Relaxed point defects in InP (P63mc)

Each is one defect in a periodic cell, named by the atoms that it adds and removes. Nearby atoms may have rearranged, and its site needn't be the most stable one. Unless it was free, the lattice is the bulk crystal's, which may come from another functional.

One interstitial H atom (HIn24P24, charge -1), loosely relaxed in r2SCAN+rVV10:
49
Lattice="8.3101 0 -6.8196 -4.1551 7.1968 -6.8196 4.1551 7.1968 6.8196" pbc="T T T"
H 4.33 7.278 -12.843
In 4.205 4.856 -10.214
In 2.165 8.415 -10.217
P 4.121 4.828 -7.656
P 2.117 8.382 -7.659
P 6.251 8.369 -7.644
In 4.16 2.423 -6.848
In 1.991 5.968 -6.805
In 6.265 5.952 -6.824
In 4.178 9.597 -6.805
In 6.269 13.217 -6.799
In 8.338 2.06 -6.704
In -2.362 6.178 -6.7
P 4.247 2.429 -4.296
P 6.289 6.046 -4.26
P 0.042 9.61 -4.284
P 8.359 9.649 -4.274
P 8.378 2.468 -4.192
P -1.982 6.003 -4.182
P 2.117 6.008 -4.241
P 4.192 9.642 -4.244
P 6.253 13.211 -4.241
In 2.156 1.232 -3.477
In 4.222 4.825 -3.422
In 8.361 4.862 -3.37
In -2.031 8.412 -3.378
In 2.12 8.417 -3.406
In 6.284 8.446 -3.411
In 0.074 4.788 -3.312
In 4.183 12.036 -3.333
P 2.194 1.261 -0.949
P 4.171 4.827 -0.865
P 2.079 8.356 -0.852
P 6.218 8.434 -0.856
P 10.338 8.385 -0.917
P -0.047 11.941 -0.907
P -0.014 4.63 -0.775
P 8.32 4.81 -0.824
P 4 12.065 -0.788
In 4.221 2.43 -0.02
In 2.026 5.935 -0.02
In 6.24 6.023 -0.009
In 0.014 9.576 -0.007
In 4.128 9.648 -0.025
P 2.119 6.029 2.536
P 6.274 6.016 2.537
P 4.219 9.627 2.531
In 4.194 4.815 3.378
In 2.138 8.432 3.364

One interstitial H atom (HIn48P48, charge +1), relaxed in r2SCAN+rVV10:
97
Lattice="0 0 13.6392 12.4652 7.1968 0 0 14.3935 0" pbc="T T T"
In 6.225 5.988 0.001
In 6.232 13.191 0.005
P 0.296 2.583 2.443
P 2.136 6.051 2.54
P 4.145 9.631 2.538
P 8.255 9.627 2.539
P 2.087 13.192 2.549
P 10.397 13.199 2.547
P 4.195 16.804 2.545
P 8.32 16.759 2.542
P 10.394 20.31 2.526
P 6.257 6.004 2.556
P 0.003 9.603 2.553
P 6.251 13.196 2.558
H 11.528 9.236 2.885
In 4.178 4.806 3.417
In 0.051 4.938 3.432
In 2.089 8.433 3.417
In 6.17 8.404 3.412
In 0.033 11.982 3.444
In 4.174 12.01 3.421
In 6.248 15.586 3.424
In 10.399 15.596 3.42
In 8.29 19.126 3.414
In 8.326 12.023 3.451
In 2.179 15.553 3.451
In 9.898 8.093 3.613
P 4.148 4.791 5.963
P 2.072 8.395 5.964
P 6.229 8.391 5.969
P 10.36 8.374 6.046
P 4.152 11.984 5.97
P 8.306 11.991 5.989
P 12.462 12.004 5.971
P 2.081 15.575 5.982
P 6.228 15.584 5.973
P 10.382 15.591 5.97
P 8.302 19.183 5.969
P 12.462 19.186 5.986
In 0.021 2.409 6.807
In 2.085 5.999 6.826
In 6.223 5.99 6.824
In 4.149 9.587 6.827
In 2.079 13.172 6.84
In 6.222 13.19 6.836
In 10.38 13.199 6.837
In 4.162 16.794 6.828
In 8.303 16.782 6.832
In 12.462 16.782 6.83
In 8.273 9.606 6.873
In 10.38 20.342 6.872
P 0.007 2.404 9.369
P 2.097 6.006 9.373
P 6.245 6.004 9.374
P 0.006 9.599 9.378
P 4.165 9.601 9.376
P 8.309 9.603 9.413
P 2.088 13.187 9.384
P 6.239 13.202 9.383
P 10.389 13.202 9.381
P 4.174 16.802 9.373
P 8.319 16.792 9.382
P 10.396 20.38 9.412
In 0.012 4.816 10.203
In 4.168 4.803 10.226
In 2.085 8.402 10.219
In 6.229 8.395 10.238
In 10.396 8.397 10.227
In 0.016 11.988 10.242
In 4.168 11.997 10.234
In 8.312 12.009 10.24
In 2.099 15.593 10.202
In 6.24 15.598 10.237
In 10.397 15.598 10.234
In 8.306 19.186 10.235
P 0.006 4.827 12.753
P 4.152 4.795 12.779
P 8.297 4.789 12.785
P 2.076 8.402 12.77
P 6.224 8.385 12.791
P 10.399 8.399 12.792
P 0.003 11.988 12.797
P 4.159 11.995 12.785
P 8.309 11.993 12.795
P 2.1 15.58 12.753
P 6.233 15.585 12.788
P 10.387 15.593 12.785
In 0.032 2.418 13.523
In 2.088 6.01 13.623
In 0.001 9.586 13.638
In 4.149 9.597 13.624
In 8.304 9.588 13.609
In 2.083 13.191 13.63
In 10.388 13.195 13.629
In 4.162 16.792 13.63
In 8.308 16.783 13.63
In 10.38 20.381 13.599

One interstitial S atom (In24P24S, charge -2), loosely relaxed in r2SCAN+rVV10:
49
Lattice="8.3101 0 -6.8196 -4.1551 7.1968 -6.8196 4.1551 7.1968 6.8196" pbc="T T T"
S 4.144 7.181 -12.22
In 4.161 4.936 -10.313
In 6.161 8.345 -10.293
In 2.197 8.354 -10.299
P 4.142 4.82 -7.705
P 2.106 8.375 -7.696
P 6.192 8.36 -7.69
In 4.128 2.435 -6.85
In 2.049 5.969 -6.826
In 6.245 5.967 -6.822
In 8.264 9.546 -6.846
In 0.04 9.578 -6.849
In 4.144 9.611 -6.818
In 8.317 2.269 -6.695
In -2.202 6.032 -6.693
In 6.306 13.252 -6.672
P 4.233 2.403 -4.291
P 2.175 5.962 -4.259
P 6.277 6.079 -4.253
P -0.021 9.562 -4.29
P 8.301 9.669 -4.288
P 4.098 9.568 -4.248
P 8.344 2.673 -4.119
P -1.824 5.876 -4.12
P 5.981 13.07 -4.097
In 2.174 1.174 -3.42
In 4.262 4.797 -3.401
In 2.047 8.35 -3.404
In 6.23 8.47 -3.395
In -0.054 11.959 -3.413
In 0.195 4.721 -3.274
In 8.357 4.999 -3.274
In 3.981 11.896 -3.253
P 2.142 1.21 -0.901
P 10.323 8.434 -0.896
P -0.037 11.914 -0.893
P 4.173 4.803 -0.842
P 2.055 8.357 -0.841
P 6.193 8.405 -0.833
P 0.032 4.717 -0.747
P 8.341 4.858 -0.748
P 4.059 11.98 -0.731
In 2.07 5.968 0.046
In 6.237 5.997 0.046
In 4.114 9.583 0.052
P 6.17 5.967 2.588
P 2.11 6.104 2.581
P 4.234 9.57 2.59
In 2.086 8.506 3.408

One interstitial S atom (In24P24S), relaxed in r2SCAN+rVV10:
49
Lattice="8.3101 0 -6.8196 -4.1551 7.1968 -6.8196 4.1551 7.1968 6.8196" pbc="T T T"
S 4.72 6.375 -11.214
In 2.158 8.329 -10.206
P 2.052 8.36 -7.661
P 6.238 8.43 -7.701
P 4.116 4.756 -7.6
In -1.936 6.054 -6.971
In 6.217 6.017 -6.883
In 2.033 5.969 -6.791
In 4.124 9.578 -6.848
In 8.303 9.626 -6.808
In 6.216 13.151 -6.758
In 8.285 2.362 -6.744
P -1.474 6.421 -4.483
P 6.196 6.028 -4.319
P 8.31 9.526 -4.255
P 4.159 9.566 -4.295
P 0.183 9.83 -4.292
P 4.235 2.418 -4.226
P 8.349 2.452 -4.205
P 2.056 5.993 -4.246
P 5.912 13.151 -4.238
In 2.132 1.296 -3.416
In 4.154 4.823 -3.431
In 8.237 4.847 -3.41
In 2.093 8.393 -3.411
In 6.221 8.374 -3.396
In -1.875 8.697 -3.402
In 3.898 11.935 -3.447
In 0.021 4.748 -3.331
In 10.413 8.406 -3.344
In 7.791 11.74 -3.233
P 2.075 1.277 -0.876
P 4.136 4.829 -0.88
P 8.28 4.792 -0.856
P 2.035 8.377 -0.855
P 4.191 11.905 -0.928
P -0.021 4.765 -0.806
P 6.214 8.395 -0.843
P 10.376 8.364 -0.796
P 0.04 12.046 -0.788
In 4.159 2.442 -0.011
In 2.056 5.985 0.021
In 6.207 5.995 0.005
In 4.11 9.553 0.009
In 8.293 9.555 0.062
P 2.01 6.036 2.577
P 6.122 6.114 2.551
P 4.153 9.599 2.558
In 4.103 4.946 3.487

One interstitial S atom (In24P24S, charge +2), loosely relaxed in r2SCAN+rVV10:
49
Lattice="8.3101 0 -6.8196 -4.1551 7.1968 -6.8196 4.1551 7.1968 6.8196" pbc="T T T"
In 4.13 4.834 -10.204
In 1.701 8.187 -10.08
S 4.136 8.992 -10.052
P 4.145 4.821 -7.672
P 1.92 8.372 -7.543
P 6.326 8.297 -7.425
In 4.132 9.571 -7.101
In 2.043 5.947 -6.834
In 8.339 9.658 -6.76
In 6.23 5.874 -6.7
P 9.2 3.049 -4.668
P 4.201 9.614 -4.459
P -1.067 9.911 -4.421
P 4.117 2.401 -4.343
P -2.043 5.817 -4.348
P 2.108 5.963 -4.295
P 6.184 13.131 -4.278
P 6.217 5.957 -4.195
P 8.326 9.654 -4.228
In 6.246 8.403 -3.467
In 4.157 4.729 -3.358
In 0.072 4.769 -3.428
In 8.47 5.196 -3.41
In 2.49 8.225 -3.356
In 4.126 11.92 -3.433
In -1.82 7.891 -3.041
P 2.059 1.108 -1.027
P 0.003 4.84 -0.901
P 8.338 4.834 -0.917
P 6.209 8.372 -0.906
P 2.056 8.456 -0.914
P -0.039 12.002 -0.88
P 4.137 11.968 -0.9
P 4.105 4.796 -0.84
P 10.398 8.434 -0.799
In 0.075 2.406 -0.227
In 6.222 5.962 -0.067
In 8.267 9.601 -0.075
In 2.062 13.168 -0.076
In 3.963 2.399 -0.025
In 10.378 6.014 0.004
In 2.056 6.063 -0.038
In 4.159 9.595 -0.033
P 6.207 5.877 2.482
P 2.166 6.358 2.487
P 4.233 9.627 2.502
In 6.228 8.296 3.26
In 4.03 4.93 3.404
In 2.145 8.636 3.48

One interstitial S atom (In24P24S, charge -1, atomic moments summing to 0.6 μB), loosely relaxed in r2SCAN+rVV10:
49
Lattice="8.3101 0 -6.8196 -4.1551 7.1968 -6.8196 4.1551 7.1968 6.8196" pbc="T T T"
S 4.218 7.242 -12.159
In 4.135 4.881 -10.245
In 2.151 8.351 -10.249
In 6.221 8.392 -10.241
P 4.141 4.814 -7.668
P 2.106 8.379 -7.672
P 6.217 8.386 -7.665
In 4.147 2.419 -6.837
In -2.138 6.036 -6.758
In 2.048 5.975 -6.815
In 6.234 5.987 -6.814
In 0.042 9.596 -6.836
In 4.151 9.613 -6.807
In 8.29 9.568 -6.816
In 6.311 13.247 -6.676
P 4.23 2.411 -4.285
P 2.112 5.96 -4.252
P 6.238 6.08 -4.253
P 0.003 9.586 -4.279
P 8.318 9.646 -4.262
P 8.332 2.589 -4.164
P 4.109 9.558 -4.244
P -1.921 5.921 -4.149
P 6.009 13.075 -4.114
In 2.18 1.179 -3.431
In 4.212 4.803 -3.404
In 2.055 8.351 -3.395
In 6.237 8.466 -3.384
In 0.119 4.694 -3.333
In 8.292 4.957 -3.305
In 3.988 11.898 -3.284
P 2.157 1.221 -0.911
P 10.356 8.42 -0.876
P -0.015 11.945 -0.866
P 0.01 4.762 -0.795
P 4.17 4.808 -0.848
P 8.348 4.843 -0.773
P 2.06 8.365 -0.838
P 6.215 8.4 -0.829
P 4.091 11.964 -0.756
In 0.032 2.33 0.042
In 2.074 5.972 0.027
In 6.242 5.99 0.033
In 4.128 9.567 0.045
P 2.068 6.046 2.572
P 6.171 5.975 2.58
P 4.219 9.538 2.584
In 4.102 4.785 3.422
In 2.086 8.442 3.418

One interstitial S atom (In24P24S, charge +1, atomic moments summing to 0.6 μB), loosely relaxed in r2SCAN+rVV10:
49
Lattice="8.3101 0 -6.8196 -4.1551 7.1968 -6.8196 4.1551 7.1968 6.8196" pbc="T T T"
S 4.981 6.31 -11.417
In 2.087 8.37 -10.184
P 6.201 8.414 -7.671
P 4.112 4.782 -7.61
P 2.034 8.366 -7.642
In 8.25 2.373 -6.761
In 2.031 5.985 -6.763
In 6.212 6.004 -6.846
In 4.097 9.585 -6.808
In 8.288 9.597 -6.805
In 6.173 13.165 -6.775
P -1.249 6.466 -4.551
P 6.22 6.032 -4.294
P 8.303 9.545 -4.255
P 4.154 9.581 -4.26
P 0.129 9.758 -4.277
P 4.203 2.432 -4.243
P 8.289 2.447 -4.219
P 2.119 5.991 -4.224
P 6.011 13.182 -4.229
In 2.104 1.292 -3.436
In 4.196 4.821 -3.39
In 8.251 4.841 -3.382
In 2.097 8.385 -3.389
In 6.218 8.383 -3.381
In 10.392 8.393 -3.35
In -1.977 8.737 -3.352
In 3.989 11.957 -3.409
In 0.103 4.713 -3.314
In 7.885 11.788 -3.253
P 2.041 1.304 -0.89
P 4.159 11.932 -0.861
P -0.034 4.77 -0.801
P 4.13 4.818 -0.845
P 8.256 4.786 -0.835
P 2.023 8.37 -0.845
P 6.199 8.396 -0.83
P 10.352 8.368 -0.807
P -0.045 11.999 -0.838
In 2.097 13.262 -0.308
In 4.139 2.422 0
In 2.045 5.981 0.021
In 6.194 5.998 0.029
In 4.092 9.545 0.01
In 8.278 9.57 0.043
P 2.009 6.024 2.57
P 6.167 6.081 2.582
P 4.127 9.585 2.553
In 4.099 4.918 3.434

One interstitial Mg atom (In24MgP24, charge +2), relaxed in r2SCAN+rVV10:
49
Lattice="8.3101 0 -6.8196 -4.1551 7.1968 -6.8196 4.1551 7.1968 6.8196" pbc="T T T"
Mg 4.207 7.239 -12.378
In 4.213 4.732 -10.176
P 4.183 4.763 -7.654
P 2.04 8.383 -7.656
P 6.234 8.426 -7.662
In 2.132 5.996 -6.816
In 6.197 6.035 -6.814
In 4.129 9.55 -6.82
In -0.039 9.588 -6.791
P 8.345 2.382 -4.31
P -2.081 6.049 -4.313
P 6.251 6.012 -4.277
P 2.127 6.056 -4.28
P 4.228 9.611 -4.284
P 6.346 13.254 -4.313
P 4.151 2.44 -4.234
P 0.08 9.644 -4.248
P 8.359 9.577 -4.25
In 0.072 4.844 -3.467
In 8.34 4.842 -3.454
In 4.214 12.007 -3.476
In 2.096 1.23 -3.362
In 6.203 1.273 -3.356
In 4.181 4.836 -3.391
In 2.152 8.442 -3.397
In 6.283 8.4 -3.395
In -1.959 8.466 -3.365
In 0.062 12.031 -3.383
P 8.198 4.728 -0.906
P -0.002 4.957 -0.917
P 2.093 8.429 -0.851
P 4.294 11.925 -0.922
P 2.009 1.167 -0.783
P 4.121 4.78 -0.846
P 6.255 8.364 -0.85
P 10.42 8.371 -0.799
P 0.009 12.023 -0.812
In -0.03 2.627 -0.11
In 10.233 5.887 -0.103
In 2.26 13.062 -0.114
In 2.107 6.045 0.018
In 6.176 5.986 0.02
In 4.188 9.545 0.02
In 0.013 9.598 0.022
In 8.307 9.557 0.039
P 2.129 6.01 2.571
P 6.288 6.039 2.573
P 4.182 9.63 2.574
In 2.128 8.405 3.444

One interstitial Mg atom (In24MgP24), relaxed in r2SCAN+rVV10:
49
Lattice="8.3101 0 -6.8196 -4.1551 7.1968 -6.8196 4.1551 7.1968 6.8196" pbc="T T T"
Mg 4.151 7.196 -12.772
In 4.205 4.795 -10.174
In 2.086 8.405 -10.171
P 4.245 4.74 -7.628
P 1.943 8.31 -7.635
P 6.194 8.506 -7.645
In 4.219 2.318 -6.756
In 2.194 5.953 -6.781
In 6.177 6.127 -6.792
In -0.138 9.532 -6.76
In 4.022 9.484 -6.796
In 8.295 9.689 -6.753
P 8.321 2.298 -4.407
P -2.143 6.077 -4.425
P 6.367 13.251 -4.398
P 2.121 6.049 -4.251
P 6.213 6.023 -4.261
P 4.196 9.583 -4.265
P 4.16 2.404 -4.199
P 0.04 9.631 -4.204
P 8.351 9.592 -4.194
In 8.254 4.708 -3.52
In -0.028 4.923 -3.525
In 4.306 12.004 -3.503
In 4.163 4.807 -3.357
In -2.03 8.426 -3.368
In 2.084 1.208 -3.318
In 2.119 8.434 -3.346
In 6.27 8.406 -3.347
In 10.428 8.387 -3.315
In 0.027 12.019 -3.299
P 7.92 4.56 -1.002
P -0.034 5.216 -0.995
P 4.523 11.764 -0.978
P 1.904 1.124 -0.759
P 4.024 4.754 -0.806
P 6.293 8.291 -0.792
P 2.089 8.492 -0.79
P 10.49 8.309 -0.749
P -0.01 12.133 -0.732
In 2.447 12.984 -0.251
In -0.034 2.826 -0.221
In 10.002 5.759 -0.205
In 6.095 5.914 0.083
In 2.07 6.1 0.068
In 4.242 9.496 0.076
P 2.069 5.978 2.622
P 6.283 5.993 2.636
P 4.175 9.639 2.622

One interstitial Mg atom (In24MgP24, charge +1, atomic moments summing to 0.5 μB), relaxed in r2SCAN+rVV10:
49
Lattice="8.3101 0 -6.8196 -4.1551 7.1968 -6.8196 4.1551 7.1968 6.8196" pbc="T T T"
Mg 4.173 7.214 -12.584
In 4.22 4.768 -10.185
P 2.012 8.356 -7.651
P 6.226 8.468 -7.659
P 4.219 4.762 -7.649
In 4.199 2.351 -6.776
In 2.166 5.982 -6.803
In 6.199 6.083 -6.805
In 4.09 9.526 -6.805
In -0.062 9.571 -6.778
In 8.321 9.642 -6.777
P 8.348 2.348 -4.357
P -2.102 6.073 -4.364
P 6.243 6.03 -4.27
P 2.133 6.057 -4.268
P 4.222 9.608 -4.273
P 6.358 13.255 -4.345
P 4.171 2.431 -4.225
P 0.076 9.643 -4.229
P 8.371 9.588 -4.225
In 8.305 4.781 -3.49
In 0.028 4.889 -3.497
In 4.261 12.015 -3.48
In 6.236 1.249 -3.361
In 4.182 4.829 -3.38
In 2.15 8.442 -3.373
In 6.288 8.413 -3.372
In -1.983 8.459 -3.374
In 2.11 1.226 -3.35
In 0.053 12.027 -3.34
P 8.088 4.663 -0.949
P -0.006 5.068 -0.949
P 4.387 11.863 -0.934
P 1.986 1.158 -0.777
P 4.089 4.775 -0.832
P 6.284 8.34 -0.822
P 10.47 8.343 -0.77
P 2.101 8.462 -0.822
P 0.007 12.082 -0.767
In 2.344 13.047 -0.161
In -0.011 2.714 -0.149
In 10.132 5.833 -0.128
In 2.099 6.074 0.041
In 6.148 5.957 0.05
In 4.221 9.528 0.051
P 2.11 5.997 2.595
P 6.289 6.02 2.605
P 4.194 9.637 2.599
In 2.139 8.397 3.472

One interstitial Cl atom (ClIn24P24, charge -1), loosely relaxed in r2SCAN+rVV10:
49
Lattice="8.3101 0 -6.8196 -4.1551 7.1968 -6.8196 4.1551 7.1968 6.8196" pbc="T T T"
Cl 4.172 7.214 -12.374
In 4.189 4.863 -10.277
In 2.157 8.407 -10.277
P 4.17 4.813 -7.703
P 2.101 8.389 -7.702
P 6.226 8.393 -7.697
In -2.072 5.985 -6.805
In 2.088 5.99 -6.84
In 6.247 5.999 -6.837
In 4.155 9.598 -6.834
In 6.228 13.201 -6.785
P 4.219 2.428 -4.3
P 2.165 5.999 -4.282
P 6.28 6.062 -4.278
P 0.026 9.594 -4.298
P 4.153 9.59 -4.274
P 8.327 9.637 -4.292
P 8.358 2.601 -4.201
P -1.89 5.933 -4.205
P 6.103 13.131 -4.188
In -2.071 8.397 -3.452
In 2.167 1.205 -3.43
In 0.148 4.777 -3.358
In 4.242 4.819 -3.42
In 2.094 8.388 -3.419
In 6.255 8.447 -3.409
In 8.359 4.94 -3.347
In 4.09 11.945 -3.342
P 2.138 1.215 -0.904
P 4.171 4.81 -0.864
P 2.086 8.39 -0.861
P 6.225 8.398 -0.852
P 10.36 8.43 -0.897
P -0.008 11.951 -0.895
P 0.038 4.815 -0.826
P 8.294 4.818 -0.817
P 4.159 11.962 -0.813
In 0.021 2.405 0.013
In 4.189 2.399 -0.034
In 2.097 6.002 0.019
In 6.229 6.001 0.025
In -0.009 9.576 -0.029
In 4.153 9.579 0.03
In 8.306 9.617 -0.036
P 6.225 5.995 2.57
P 2.125 6.075 2.562
P 4.228 9.596 2.571
In 4.154 4.79 3.395
In 2.108 8.473 3.399

One interstitial Cl atom (ClIn24P24, charge +1), loosely relaxed in r2SCAN+rVV10:
49
Lattice="8.3101 0 -6.8196 -4.1551 7.1968 -6.8196 4.1551 7.1968 6.8196" pbc="T T T"
In 4.181 4.794 -10.167
In 6.287 8.289 -10.133
In 1.363 8.011 -9.972
P 4.139 4.768 -7.627
P 2.04 8.354 -7.598
P 6.225 8.351 -7.621
In 4.158 9.612 -6.901
In 2.057 5.944 -6.765
In 6.206 5.95 -6.758
In -0.036 9.581 -6.79
In 8.3 9.586 -6.8
P 8.983 2.814 -4.498
P 3.878 2.382 -4.266
Cl 6.861 2.656 -4.326
P -2.08 5.975 -4.281
P -0.049 9.616 -4.254
P 4.119 9.578 -4.34
P 6.235 13.114 -4.27
P 2.134 6.022 -4.238
P 6.28 5.988 -4.218
P 8.244 9.618 -4.245
In 4.189 4.768 -3.372
In 0.052 4.878 -3.419
In 8.547 5.13 -3.395
In 2.053 8.425 -3.439
In 6.172 8.399 -3.423
In 4.154 11.914 -3.417
In 0.032 12.01 -3.403
In 10.352 8.554 -3.336
P 2.151 1.101 -0.953
P 8.318 4.827 -0.889
P 0.003 4.87 -0.88
P 2.057 8.43 -0.893
P 6.202 8.373 -0.869
P -0.038 11.975 -0.855
P 4.145 11.981 -0.865
P 4.125 4.769 -0.837
P 10.444 8.451 -0.78
In 0.183 2.444 -0.214
In 6.205 5.972 -0.03
In 10.383 6.023 -0.003
In 2.079 6.05 -0.02
In 8.282 9.549 0.009
In 4.134 9.586 -0.012
In 2.044 13.14 -0.012
P 6.263 5.957 2.519
P 2.277 6.238 2.52
P 4.065 9.702 2.535
In 6.001 8.337 3.344

One interstitial Cl atom (ClIn24P24, atomic moments summing to 0.6 μB), loosely relaxed in r2SCAN+rVV10:
49
Lattice="8.3101 0 -6.8196 -4.1551 7.1968 -6.8196 4.1551 7.1968 6.8196" pbc="T T T"
In 4.167 4.811 -10.18
In 1.437 8.125 -10.043
P 4.121 4.763 -7.634
P 1.99 8.353 -7.612
P 6.192 8.352 -7.65
In 4.111 9.582 -6.894
In 2.036 5.95 -6.779
In 6.19 5.96 -6.764
In -0.105 9.566 -6.757
In 8.273 9.573 -6.816
P 9.549 3 -4.688
Cl 6.869 2.724 -4.345
P -2.082 5.983 -4.28
P 4.187 9.601 -4.331
P 8.264 9.632 -4.255
P 6.225 13.15 -4.272
P 3.801 2.373 -4.248
P 2.146 6.02 -4.246
P 6.27 6 -4.218
P 0.095 9.57 -4.226
In 4.188 4.746 -3.381
In 0.051 4.903 -3.403
In 8.505 4.99 -3.437
In -1.988 8.324 -3.352
In 2.173 8.409 -3.408
In 6.216 8.401 -3.413
In 4.151 11.949 -3.412
In 0.013 11.983 -3.429
In 10.357 8.568 -3.327
P 2.071 1.098 -0.935
P -0.028 4.847 -0.871
P 8.292 4.79 -0.907
P 2.044 8.395 -0.865
P 6.183 8.368 -0.859
P -0.056 11.963 -0.867
P 4.121 11.965 -0.857
P 4.101 4.753 -0.833
P 10.389 8.432 -0.777
In 0.086 2.422 -0.091
In 2.052 6.008 0.032
In 6.192 5.954 -0.038
In 10.352 5.996 -0.014
In 4.105 9.571 0.012
In 8.253 9.551 0.046
In 2.022 13.136 -0.011
P 6.247 5.955 2.512
P 2.244 6.248 2.566
P 4.057 9.723 2.552
In 5.963 8.317 3.371

One interstitial Zn atom (In48P48Zn, charge +2), relaxed in r2SCAN+rVV10:
97
Lattice="0 0 13.6392 12.4652 7.1968 0 0 14.3935 0" pbc="T T T"
Zn 0.02 0.013 2.228
P 4.242 2.449 2.524
P 2.11 5.977 2.549
P 6.264 6.032 2.549
P 0.013 9.517 2.527
P 4.135 9.609 2.549
P 8.25 9.645 2.526
P 6.231 13.232 2.548
P 10.39 13.17 2.549
P 8.356 16.801 2.549
P 0.014 2.354 2.558
P 2.044 13.229 2.557
P 10.452 20.425 2.557
In 4.2 4.825 3.435
In 8.274 4.778 3.446
In 2.093 8.368 3.433
In 6.209 8.42 3.434
In 8.293 12.023 3.433
In 6.277 15.619 3.435
In 10.396 15.561 3.434
In 2.269 1.31 3.539
In 0.016 4.864 3.451
In 10.228 8.505 3.534
In 0.015 11.8 3.534
In 4.22 11.976 3.451
P 0.004 4.789 5.979
P 4.165 4.797 5.974
P 2.078 8.39 5.972
P 6.231 8.401 5.973
P 10.376 8.405 6.035
P 0.004 11.977 6.035
P 4.151 12 5.978
P 8.307 11.995 5.972
P 2.096 15.602 6.036
P 6.238 15.599 5.974
P 10.393 15.587 5.973
P 8.321 19.195 5.977
In 2.092 5.995 6.828
In 6.236 6.006 6.827
In 4.152 9.589 6.828
In 6.24 13.203 6.827
In 10.383 13.19 6.828
In 8.321 16.786 6.828
In 0.003 2.41 6.854
In 0.004 9.559 6.862
In 8.282 9.613 6.862
In 2.092 13.188 6.855
In 4.19 16.81 6.866
In 10.382 20.384 6.853
P 0.009 2.405 9.397
P 4.174 2.409 9.405
P 2.092 5.998 9.374
P 6.246 6.008 9.373
P 10.396 6.001 9.396
P 0.01 9.59 9.401
P 4.158 9.602 9.374
P 8.311 9.606 9.401
P 2.089 13.199 9.398
P 6.241 13.205 9.373
P 10.395 13.193 9.374
P 8.327 16.798 9.374
In 2.091 1.208 10.229
In 0.01 4.812 10.222
In 4.17 4.812 10.228
In 8.31 4.798 10.224
In 2.09 8.391 10.229
In 6.229 8.402 10.227
In 10.388 8.405 10.227
In 0.008 11.991 10.227
In 4.172 11.996 10.222
In 8.312 12.009 10.228
In 6.252 15.599 10.228
In 10.391 15.587 10.228
P 0.002 4.826 12.782
P 4.161 4.801 12.781
P 2.08 8.388 12.783
P 6.224 8.394 12.781
P 10.383 8.397 12.79
P 0.001 11.986 12.79
P 4.182 11.978 12.782
P 8.307 11.998 12.782
P 2.081 15.593 12.792
P 6.24 15.592 12.781
P 10.383 15.583 12.782
P 8.287 19.175 12.783
In -0.001 2.436 13.568
In 2.093 5.996 13.633
In 6.228 6.004 13.634
In -0.001 9.578 13.608
In 4.151 9.582 13.634
In 8.297 9.6 13.607
In 2.113 13.171 13.566
In 6.243 13.202 13.633
In 10.378 13.192 13.634
In 4.168 16.797 13.605
In 8.316 16.78 13.634
In 10.358 20.37 13.57

One interstitial Zn atom (In48P48Zn), relaxed in r2SCAN+rVV10:
97
Lattice="0 0 13.6392 12.4652 7.1968 0 0 14.3935 0" pbc="T T T"
Zn 12.45 7.193 1.47
P 0.003 2.427 2.541
P 4.172 2.408 2.537
P 2.082 6.009 2.544
P 6.237 6 2.541
P 10.369 5.985 2.544
P 0.005 9.573 2.535
P 4.163 9.595 2.543
P 8.292 9.61 2.535
P 2.105 13.18 2.543
P 6.246 13.192 2.543
P 10.391 13.199 2.545
P 8.314 16.793 2.541
In 2.115 1.221 3.424
In 0.003 4.834 3.434
In 4.155 4.809 3.391
In 8.283 4.782 3.436
In 2.091 8.398 3.401
In 6.226 8.391 3.398
In 10.344 8.425 3.424
In 0.003 11.945 3.425
In 4.189 11.978 3.436
In 8.317 12.005 3.402
In 6.241 15.587 3.392
In 10.38 15.59 3.396
P 4.148 4.798 5.944
P 2.082 8.395 5.95
P 6.229 8.388 5.949
P 6.232 15.583 5.945
P 10.381 15.59 5.946
P 0 4.813 5.982
P 10.382 8.395 5.965
P 4.171 11.983 5.983
P 8.313 11.995 5.951
P 2.077 15.59 5.966
P 8.295 19.181 5.983
P 12.462 19.182 5.966
In 2.083 6.001 6.819
In 6.221 5.995 6.815
In -0.001 9.576 6.804
In 4.159 9.584 6.82
In 8.297 9.599 6.805
In 12.464 9.604 6.806
In 2.086 13.183 6.806
In 6.242 13.192 6.821
In 10.382 13.198 6.819
In 4.167 16.796 6.798
In 8.305 16.779 6.814
In 10.379 20.383 6.808
P 4.178 2.411 9.346
P 0.004 2.405 9.358
P 2.089 6.001 9.368
P 6.229 6.005 9.365
P 10.388 5.997 9.36
P 0.008 9.584 9.352
P 4.159 9.59 9.368
P 8.305 9.606 9.354
P 2.084 13.193 9.358
P 6.241 13.201 9.369
P 10.384 13.2 9.367
P 8.316 16.785 9.364
In 2.097 1.21 10.181
In 0.001 4.808 10.209
In 4.158 4.8 10.229
In 8.302 4.794 10.201
In 2.081 8.396 10.226
In 6.236 8.399 10.223
In 10.38 8.403 10.198
In 0.001 11.984 10.196
In 4.162 11.992 10.211
In 8.311 11.998 10.226
In 6.236 15.595 10.228
In 10.392 15.595 10.223
P 2.114 1.219 12.726
P 10.359 8.403 12.748
P 12.458 19.158 12.745
P 4.147 4.802 12.782
P 8.278 4.779 12.753
P 2.081 8.387 12.777
P 6.224 8.391 12.774
P 4.162 11.98 12.764
P 8.304 11.998 12.777
P 12.455 12.011 12.763
P 6.234 15.583 12.781
P 10.38 15.587 12.774
In 0.009 2.402 13.573
In 2.07 5.994 13.636
In 6.226 5.997 13.631
In -0.001 9.576 13.617
In 4.154 9.59 13.633
In 8.296 9.6 13.617
In 2.078 13.199 13.578
In 6.227 13.186 13.635
In 10.38 13.194 13.634
In 4.17 16.799 13.619
In 8.308 16.785 13.631
In 10.359 20.37 13.576
